Relaxed surfaces of CuLa3SiS7 (P63)

Miller indices refer to the conventional cell with roughly a = 10.3 Å, c = 5.8 Å. A slab's termination, or an adsorbate's site, needn't be the most stable one. Unless it was free, the lattice is the bulk crystal's, which may come from another functional.

A (10-10) slab (4 Cu, 12 La, 28 S and 4 Si atoms), relaxed in r2SCAN+rVV10:
48
Lattice="5.8216 0 0 0 10.3072 0 0 0 33.0223" pbc="T T F"
S 1.404 1.597 7.858
S 1.508 8.432 8.372
Si 0.739 0.015 9.049
La 0.345 5.873 9.077
S 4.466 10.262 9.222
S 3.197 5.496 9.643
La 3.108 2.466 9.945
S 0.184 3.489 10.577
La 3.162 8.25 10.884
S 1.538 0.283 11.072
S 0.206 7.26 11.36
Cu 3.106 5.13 11.915
Cu 0.133 5.137 12.084
S 3.095 3.035 12.755
La 0.253 2.085 13.126
S 4.473 9.956 13.096
S 3.108 6.823 13.421
La 0.28 7.634 14.174
S 0.191 4.735 14.278
Si 3.669 10.304 15.036
S 1.569 0.002 15.055
La 3.165 4.572 15.198
S 4.483 1.849 15.711
S 4.481 8.776 16.297
S 1.57 6.684 16.725
S 1.573 3.304 17.311
La 0.254 0.581 17.824
Si 0.758 5.157 17.986
S 4.479 5.151 17.967
S 3.102 0.418 18.744
La 3.191 7.827 18.848
S 0.197 8.638 19.601
La 3.164 3.069 19.896
S 1.562 5.505 19.926
S 0.185 2.119 20.267
Cu 3.044 0.017 20.938
Cu 0.195 0.023 21.107
S 3.117 8.201 21.662
S 4.449 4.871 21.95
La 0.251 7.21 22.139
S 3.095 1.664 22.445
La 0.197 2.687 23.077
S 0.286 9.965 23.379
S 1.555 5.199 23.8
La 3.255 9.588 23.945
Si 3.65 5.138 23.973
S 4.419 7.029 24.65
S 4.315 3.556 25.164

A (10-10) slab (6 Cu, 18 La, 42 S and 6 Si atoms), relaxed in r2SCAN+rVV10 with the first 28 atoms held:
72
Lattice="5.8216 0 0 0 10.3072 0 0 0 41.9486" pbc="T T F"
S 4.47 1.849 15.722
S 4.47 8.778 16.276
S 1.559 6.683 16.746
S 1.559 3.304 17.301
La 0.262 0.558 17.784
Si 0.755 5.154 17.999
S 4.478 5.154 17.999
S 3.096 0.395 18.764
La 3.173 7.823 18.896
S 0.185 8.591 19.527
La 3.173 3.042 19.862
S 1.559 5.474 19.95
S 0.185 2.111 20.212
Cu 0.128 0 20.974
Cu 3.039 0 20.974
S 3.096 8.196 21.737
S 4.47 4.833 21.999
La 0.262 7.265 22.086
S 3.096 1.716 22.421
La 0.262 2.484 23.053
S 0.185 9.912 23.184
S 1.567 5.154 23.95
Si 3.666 5.154 23.95
La 3.173 9.749 24.165
S 4.47 7.003 24.648
S 4.47 3.624 25.202
S 1.559 1.529 25.673
S 1.559 8.458 26.227
S 1.402 1.607 7.862
S 1.503 8.44 8.374
Si 0.734 0.024 9.051
La 0.341 5.879 9.077
S 4.462 10.269 9.222
S 3.191 5.503 9.646
La 3.105 2.472 9.951
S 0.18 3.497 10.58
La 3.156 8.259 10.883
S 1.533 0.291 11.074
S 0.201 7.266 11.36
Cu 3.097 5.139 11.919
Cu 0.126 5.145 12.087
S 3.09 3.045 12.763
La 0.248 2.096 13.128
S 4.473 9.968 13.084
S 3.103 6.832 13.424
La 0.277 7.64 14.172
S 0.186 4.744 14.282
S 1.565 0.007 15.032
Si 3.665 0 15.023
La 3.162 4.584 15.206
La 0.251 5.723 26.742
Si 0.755 0 26.926
S 4.475 10.301 26.917
S 3.097 5.563 27.666
La 3.188 2.667 27.776
S 0.192 3.475 28.524
La 3.158 8.211 28.821
S 1.562 0.339 28.864
S 0.179 7.263 29.185
Cu 3.037 5.163 29.862
Cu 0.186 5.169 30.029
S 3.112 3.041 30.589
S 4.444 10.016 30.874
La 0.246 2.049 31.065
S 3.09 6.811 31.369
La 0.194 7.835 31.997
S 0.281 4.805 32.303
S 1.551 0.038 32.727
La 3.252 4.428 32.871
Si 3.645 10.283 32.897
S 4.414 1.867 33.575
S 4.312 8.7 34.086
